Relaxed crystal structures

Cu4In3AlSe8 (P1), relaxed in r2SCAN+rVV10:
{"group": "P1", "cell": {"a": 5.721, "b": 7.017, "c": 10.71, "alpha": 90.13, "beta": 74.52, "gamma": 65.94}, "sites": [["Cu", "1a", 0, 0, 0], ["Cu", "1a", 0.121, 0.1318, 0.6362], ["Cu", "1a", 0.4911, 0.5155, 0.5114], ["Cu", "1a", 0.6204, 0.6339, 0.1256], ["In", "1a", 0.2434, 0.2581, 0.256], ["In", "1a", 0.3761, 0.3823, 0.8758], ["In", "1a", 0.8657, 0.8827, 0.3856], ["Al", "1a", 0.7483, 0.7572, 0.7557], ["Se", "1a", 0.0654, 0.8213, 0.5824], ["Se", "1a", 0.1921, 0.9287, 0.1789], ["Se", "1a", 0.312, 0.0496, 0.8152], ["Se", "1a", 0.4135, 0.2147, 0.4616], ["Se", "1a", 0.5914, 0.3169, 0.0658], ["Se", "1a", 0.7088, 0.4496, 0.6818], ["Se", "1a", 0.7708, 0.5724, 0.3171], ["Se", "1a", 0.9115, 0.7081, 0.9441]]}

CuSc5Se4 (I4/m), relaxed in r2SCAN+rVV10:
{"group": "I4/m", "cell": {"a": 8.556, "c": 5.44}, "sites": [["Cu", "2a", 0, 0, 0], ["Sc", "2b", 0, 0, 0.5], ["Sc", "8h", 0.0961, 0.2848, 0], ["Se", "8h", 0.1963, 0.5945, 0]]}

CuGaSe2 (Pna21), relaxed in r2SCAN+rVV10:
{"group": "Pna2_1", "cell": {"a": 6.768, "b": 7.856, "c": 6.479}, "sites": [["Ga", "4a", 0.0786, 0.1259, 0], ["Cu", "4a", 0.0882, 0.6251, 0.0049], ["Se", "4a", 0.0805, 0.1287, 0.3751], ["Se", "4a", 0.0845, 0.6208, 0.3737]]}

Ag2CuPSe4 (I-42m), relaxed in r2SCAN+rVV10:
{"group": "I-42m", "cell": {"a": 5.487, "c": 12.218}, "sites": [["Ag", "4d", 0, 0.5, 0.25], ["Cu", "2a", 0, 0, 0], ["P", "2b", 0, 0, 0.5], ["Se", "8i", 0.2633, 0.2633, 0.1069]]}
